Crystal record: VCr5W2 (C2)

VCr5W2 was derived from V3W (Immm; itself a constructed crystal) by replacing 83.3% of the V by Cr in an ordered pattern.

Method
Structure relaxed by r2SCAN in the program VASP. Also run on that structure: RPA@r2SCAN (VASP). Relaxed separately: PBEsol (VASP).

Computing times, on virtual CPUs of a shared Intel Xeon server
Method | k-points | One run
r2SCAN (VASP) | 9×9×8 | not given
r2SCAN (GPAW) | 9×9×8 | 7.9 min on 8 CPUs
PBEsol (VASP) | 9×9×8 | not given
TM (VASP) | 9×9×8 | not given
RPA@r2SCAN (VASP) | n/a | not given
One run is the wall time to compute the 8-atom cell from scratch, at fixed geometry with those k-points, plus any analysis of its bands, orbitals and charges, which differs between methods. The RPA's time for a cell covers about twenty starts of its program, on the primitive cell and several k-meshes, which count as one run.

The properties listed below are for a state with no moment on Cr. The RPA's numerical error is about 5 meV per atom in a crystal with a clear gap and 15 in one without, or at times three times that, so it doesn't resolve smaller differences. Its formation energies count from magnetic elements whose own energies can be 0.1 to 0.2 eV per atom off. The density of states is a broadened average over interpolated bands, and can be 20% or more from the value at the Fermi level itself. A review of the runs doubts the formation energy from r2SCAN (VASP), as the reference from which the result counts may be unsound.

Structure
The crystal is monoclinic (C2). Its primitive cell in fractional coordinates:
a, b, c = 4.869, 4.869, 5.113 Å; α, β, γ = 100.09°, 79.91°, 63.23°
Cr 0.997 0.9999 0.9999
Cr 0.4999 0.497 0.5001
Cr 0.0052 0.5052 0.75
Cr 0.5043 0.0043 0.25
Cr 0.9963 0.4963 0.25
V 0.4939 0.9939 0.75
W 0.0023 0.0011 0.4986
W 0.5011 0.5023 0.0014

Properties
Formation energy (eV/atom): r2SCAN gives 0.188, PBEsol gives 0.016, RPA@r2SCAN gives 0.000
Volume per atom (Å³): r2SCAN gives 12.75, PBEsol gives 12.57
Density of states within 0.4 eV of E_F (states/eV per atom): r2SCAN gives 0.57, PBEsol gives 0.64

It has no band gap in r2SCAN, and the states at the Fermi level are mainly Cr d.

Stability
At 0 K, the machine-learned potential SevenNet-l3i5 finds no imaginary vibration in a supercell of 64 atoms. In r2SCAN it is unstable against its elements. In RPA@r2SCAN (VASP), at the r2SCAN geometry, this crystal's energy of mixing from V3W and Cr3W in the Immm structure is −40.0 meV/atom. Between two structures, the frozen 4f shell of W can add up to 5 meV per atom for each 1% by which their volumes differ.